Relaxed structures: Ti3MoAl2

In Ti3MoAl2, every Al atom was replaced by Si, Co, Cu or Ge. Each began in the structure of Ti3MoAl2, and the atoms and the lattice relaxed within its symmetry.

Ti3MoSi2 (P-3m1), relaxed in PBEsol (VASP):
{"group": "P-3m1", "cell": {"a": 4.388, "c": 5.21}, "sites": [["Mo", "1b", 0, 0, 0.5], ["Si", "2d", "1/3", "2/3", 0.7645], ["Ti", "1a", 0, 0, 0], ["Ti", "2d", "1/3", "2/3", 0.2747]]}

Ti3MoCo2 (P-3m1), relaxed in PBEsol (VASP):
{"group": "P-3m1", "cell": {"a": 4.232, "c": 5.189}, "sites": [["Co", "2d", "1/3", "2/3", 0.8404], ["Mo", "1b", 0, 0, 0.5], ["Ti", "1a", 0, 0, 0], ["Ti", "2d", "1/3", "2/3", 0.329]]}

Ti3MoCu2 (P-3m1), relaxed in PBEsol (VASP):
{"group": "P-3m1", "cell": {"a": 4.339, "c": 5.292}, "sites": [["Cu", "2d", "1/3", "2/3", 0.837], ["Mo", "1b", 0, 0, 0.5], ["Ti", "1a", 0, 0, 0], ["Ti", "2d", "1/3", "2/3", 0.3355]]}

Ti3MoGe2 (P-3m1), relaxed in PBEsol (VASP):
{"group": "P-3m1", "cell": {"a": 4.442, "c": 5.272}, "sites": [["Ge", "2d", "1/3", "2/3", 0.771], ["Mo", "1b", 0, 0, 0.5], ["Ti", "1a", 0, 0, 0], ["Ti", "2d", "1/3", "2/3", 0.2805]]}

Ti3MoCu2 (P-3m1), held on the lattice of Ti3MoAl2, relaxed in r2SCAN (VASP):
{"group": "P-3m1", "cell": {"a": 4.48, "c": 5.514}, "sites": [["Cu", "2d", "1/3", "2/3", 0.8239], ["Mo", "1b", 0, 0, 0.5], ["Ti", "1a", 0, 0, 0], ["Ti", "2d", "1/3", "2/3", 0.3351]]}

Ti3MoCu2 (P-3m1), held on the lattice of Ti3MoAl2, relaxed in PBEsol (VASP):
{"group": "P-3m1", "cell": {"a": 4.446, "c": 5.476}, "sites": [["Cu", "2d", "1/3", "2/3", 0.8307], ["Mo", "1b", 0, 0, 0.5], ["Ti", "1a", 0, 0, 0], ["Ti", "2d", "1/3", "2/3", 0.3373]]}
